Relaxed crystal structures

Pd5GeSb (P4/mmm), relaxed in r2SCAN+rVV10:
{"group": "P4/mmm", "cell": {"a": 4.005, "c": 6.992}, "sites": [["Pd", "1a", 0, 0, 0], ["Pd", "4i", 0, 0.5, 0.2882], ["Ge", "1b", 0, 0, 0.5], ["Sb", "1c", 0.5, 0.5, 0]]}

La6GeSb2 (Amm2), relaxed in r2SCAN+rVV10:
{"group": "Amm2", "cell": {"a": 4.417, "b": 15.171, "c": 8.592}, "sites": [["La", "2a", 0, 0, 0], ["La", "2b", 0.5, 0, 0.2986], ["La", "4d", 0, 0.2025, 0.3613], ["La", "4e", 0.5, 0.118, 0.6933], ["Ge", "2a", 0, 0, 0.5488], ["Sb", "4e", 0.5, 0.1735, 0.0669]]}

Pd5GeSb (P63cm), relaxed in r2SCAN+rVV10:
{"group": "P6_3cm", "cell": {"a": 7.406, "c": 13.999}, "sites": [["Pd", "2a", 0, 0, 0.42], ["Pd", "4b", "1/3", "2/3", 0.0739], ["Pd", "6c", 0.753, 0, 0.0986], ["Pd", "6c", 0.376, 0, 0.1972], ["Pd", "6c", 0.6921, 0, 0.2994], ["Pd", "6c", 0.3698, 0, 0.4018], ["Ge", "2a", 0, 0, 0.2272], ["Ge", "4b", "1/3", "2/3", 0.267], ["Sb", "6c", 0.3341, 0, -0.0048]]}

Pd5GeSb (P63), relaxed in r2SCAN+rVV10:
{"group": "P6_3", "cell": {"a": 7.428, "c": 13.985}, "sites": [["Pd", "2a", 0, 0, 0], ["Pd", "2b", "1/3", "2/3", 0.1459], ["Pd", "2b", "1/3", "2/3", 0.658], ["Pd", "6c", 0.0064, 0.2485, 0.1763], ["Pd", "6c", 0.0116, 0.3847, 0.7747], ["Pd", "6c", 0.0386, 0.3236, 0.3793], ["Pd", "6c", 0.0737, 0.4126, 0.9772], ["Ge", "2a", 0, 0, 0.3057], ["Ge", "2b", "1/3", "2/3", 0.3289], ["Ge", "2b", "1/3", "2/3", 0.8527], ["Sb", "6c", 0.0181, 0.3463, 0.5732]]}
